Relaxed crystal structures

Cs2CaTe2 (Cmc21), relaxed in r2SCAN+rVV10:
{"group": "Cmc2_1", "cell": {"a": 5.22, "b": 19.558, "c": 9.538}, "sites": [["Cs", "4a", 0, 0.0572, 0], ["Cs", "4a", 0, 0.2004, 0.294], ["Ca", "4a", 0, 0.4143, 0.1177], ["Te", "4a", 0, 0.1641, 0.6773], ["Te", "4a", 0, 0.4534, 0.8015]]}

BaCaCdSb2 (Cmc21), relaxed in r2SCAN+rVV10:
{"group": "Cmc2_1", "cell": {"a": 4.678, "b": 16.734, "c": 8.646}, "sites": [["Ba", "4a", 0, 0.0502, 0], ["Ca", "4a", 0, 0.201, 0.3543], ["Cd", "4a", 0, 0.4048, 0.1503], ["Sb", "4a", 0, 0.1904, 0.7114], ["Sb", "4a", 0, 0.4346, 0.8057]]}

BaCaHgSb2 (Cmc21), relaxed in r2SCAN+rVV10:
{"group": "Cmc2_1", "cell": {"a": 4.723, "b": 16.757, "c": 8.535}, "sites": [["Ba", "4a", 0, 0.0421, 0], ["Ca", "4a", 0, 0.2054, 0.3543], ["Hg", "4a", 0, 0.4092, 0.165], ["Sb", "4a", 0, 0.1871, 0.7153], ["Sb", "4a", 0, 0.4268, 0.8015]]}

CaEuCdSb2 (Cmc21), relaxed in r2SCAN+rVV10:
{"group": "Cmc2_1", "cell": {"a": 4.67, "b": 17.282, "c": 7.578}, "sites": [["Ca", "4a", 0, 0.2018, 0], ["Eu", "4a", 0, 0.0251, 0.3359], ["Cd", "4a", 0, 0.4047, 0.169], ["Sb", "4a", 0, 0.1783, 0.5731], ["Sb", "4a", 0, 0.4291, 0.5539]]}

CaYbCdSb2 (Cmc21), relaxed in r2SCAN+rVV10:
{"group": "Cmc2_1", "cell": {"a": 4.621, "b": 17.186, "c": 7.193}, "sites": [["Yb", "4a", 0, 0.1969, 0], ["Ca", "4a", 0, 0.0226, 0.3239], ["Cd", "4a", 0, 0.4005, 0.1496], ["Sb", "4a", 0, 0.1817, 0.5364], ["Sb", "4a", 0, 0.4308, 0.5459]]}

Ca2HgSb2 (Cmc21), relaxed in r2SCAN+rVV10:
{"group": "Cmc2_1", "cell": {"a": 4.605, "b": 17.466, "c": 7.206}, "sites": [["Ca", "4a", 0, 0.1978, 0], ["Ca", "4a", 0, 0.0188, 0.2999], ["Hg", "4a", 0, 0.4011, 0.1284], ["Sb", "4a", 0, 0.1779, 0.502], ["Sb", "4a", 0, 0.431, 0.5239]]}

CaLaAgSb2 (Cmc21), relaxed in r2SCAN:
{"group": "Cmc2_1", "cell": {"a": 4.636, "b": 16.918, "c": 7.848}, "sites": [["Ca", "4a", 0, 0.2131, 0], ["La", "4a", 0, 0.027, 0.3585], ["Ag", "4a", 0, 0.4096, 0.1943], ["Sb", "4a", 0, 0.1723, 0.6079], ["Sb", "4a", 0, 0.428, 0.5722]]}

Ca2HgAsP (Cmc21), relaxed in r2SCAN:
{"group": "Cmc2_1", "cell": {"a": 4.209, "b": 16.878, "c": 6.835}, "sites": [["Ca", "4a", 0, 0.1924, 0], ["Ca", "4a", 0, 0.0242, 0.2936], ["Hg", "4a", 0, 0.3866, 0.1482], ["As", "4a", 0, 0.1807, 0.4812], ["P", "4a", 0, 0.4374, 0.5051]]}

Ca2HgAs2 (Cmc21), relaxed in r2SCAN:
{"group": "Cmc2_1", "cell": {"a": 4.309, "b": 16.457, "c": 7.153}, "sites": [["Ca", "4a", 0, 0.1996, 0], ["Ca", "4a", 0, 0.0314, 0.3511], ["Hg", "4a", 0, 0.4015, 0.1848], ["As", "4a", 0, 0.1811, 0.5727], ["As", "4a", 0, 0.4336, 0.5645]]}

Ca2HgAsP (Cmc21), relaxed in r2SCAN+rVV10:
{"group": "Cmc2_1", "cell": {"a": 4.213, "b": 16.693, "c": 6.777}, "sites": [["Ca", "4a", 0, 0.1929, 0], ["Ca", "4a", 0, 0.025, 0.3029], ["Hg", "4a", 0, 0.3908, 0.1503], ["As", "4a", 0, 0.1813, 0.4942], ["P", "4a", 0, 0.4378, 0.5158]]}
